Relaxed structures: Fd-3m La2Hf2O7(110) on Fd-3m Si(110)

1 cell of La2Hf2O7(110) on 4 of Si(110), with [1-10] along [1-10]; the film is strained by +1.2% and +1.2% in the plane and −0.7% along its normal. The learned potential PET-MAD placed the film on the substrate, for up to three pairs of terminations. DFT then relaxed up to 6 Å on each side of the interface, with the rest of the substrate held and the rest of the film rigid, and the same atoms of each slab alone.

The strained slab of Fd-3m La2Hf2O7(110) alone (20 Hf, 20 La and 70 O atoms), relaxed in r2SCAN+rVV10:
110
Lattice="7.6806 0 0 0 10.862 0 0 0 33.6" pbc="T T F"
O 4.052 7.674 7.218
O 7.445 7.706 7.216
La 1.972 6.264 7.425
Hf 5.771 6.575 7.544
O 4.259 5.057 7.749
O 7.245 5.056 7.748
O 1.925 4.443 9.08
O 1.93 7.571 9.235
La 0.015 9.105 9.177
La 3.831 9.116 9.195
O 1.926 10.638 9.241
O 5.765 3.018 9.342
O 5.766 10.338 9.263
Hf 3.928 3.904 9.373
Hf 7.603 3.908 9.367
O 5.762 7.251 9.35
O 0.395 2.327 10.616
O 3.454 2.327 10.621
La 5.77 1.038 10.893
O 4.151 5.133 10.871
O 7.379 5.135 10.868
Hf 1.923 0.903 10.953
Hf 5.765 6.514 11.274
La 1.923 6.563 11.271
O 4.192 7.799 11.509
O 7.338 7.8 11.507
O 0.332 10.546 11.501
O 3.517 10.543 11.498
O 1.925 1.857 12.978
O 5.764 2.334 12.969
La 0.031 3.634 13.049
La 3.808 3.624 13.045
O 1.923 5.025 13.043
O 5.768 5.525 13.041
O 1.924 8.297 13.025
Hf 3.856 9.209 13.03
Hf 7.673 9.209 13.028
O 5.764 9.973 13.085
O 4.194 7.794 14.568
O 7.334 7.793 14.565
O 0.355 10.517 14.567
O 3.493 10.517 14.568
Hf 1.925 1.008 14.908
La 5.764 1.009 14.908
La 1.924 6.44 14.906
Hf 5.764 6.441 14.906
O 0.357 2.365 15.249
O 3.492 2.364 15.249
O 4.195 5.084 15.244
O 7.333 5.086 15.247
O 1.923 0.131 16.791
O 5.765 2.861 16.788
Hf 0.004 3.724 16.792
Hf 3.845 3.727 16.791
O 1.924 4.589 16.796
O 5.765 7.316 16.792
O 1.925 7.809 16.792
La 0.004 9.154 16.791
La 3.844 9.156 16.792
O 5.764 10.5 16.791
O 0.354 2.363 18.337
O 3.494 2.362 18.334
O 4.195 5.086 18.336
O 7.333 5.086 18.336
Hf 1.924 1.01 18.675
La 5.765 1.009 18.675
La 1.924 6.44 18.677
Hf 5.765 6.439 18.677
O 4.198 7.796 19.018
O 7.332 7.795 19.018
O 0.354 10.515 19.013
O 3.493 10.517 19.016
O 1.925 1.885 20.561
O 5.766 2.378 20.561
La 0.004 3.725 20.561
La 3.844 3.723 20.56
O 1.924 5.069 20.56
O 5.763 5.562 20.559
O 1.925 8.292 20.557
Hf 0.005 9.158 20.56
Hf 3.844 9.155 20.561
O 5.765 10.02 20.565
O 4.174 7.777 22.083
O 7.355 7.776 22.079
O 0.351 10.522 22.073
O 3.496 10.522 22.073
La 1.922 6.572 22.349
Hf 5.763 6.522 22.353
Hf 1.923 0.923 22.581
La 5.764 1.01 22.618
O 4.168 5.128 22.721
O 7.362 5.13 22.723
O 0.387 2.336 22.94
O 3.461 2.335 22.941
O 5.765 3.007 24.249
Hf 3.934 3.898 24.225
Hf 7.596 3.897 24.225
O 5.769 7.29 24.243
O 5.763 10.351 24.278
O 1.922 10.666 24.327
O 1.923 7.58 24.366
La 0.026 9.159 24.413
La 3.818 9.163 24.416
O 1.926 4.46 24.49
O 4.274 5.073 25.83
O 7.255 5.074 25.831
Hf 5.766 6.598 26.047
La 1.93 6.28 26.163
O 4.066 7.713 26.372
O 7.458 7.721 26.378
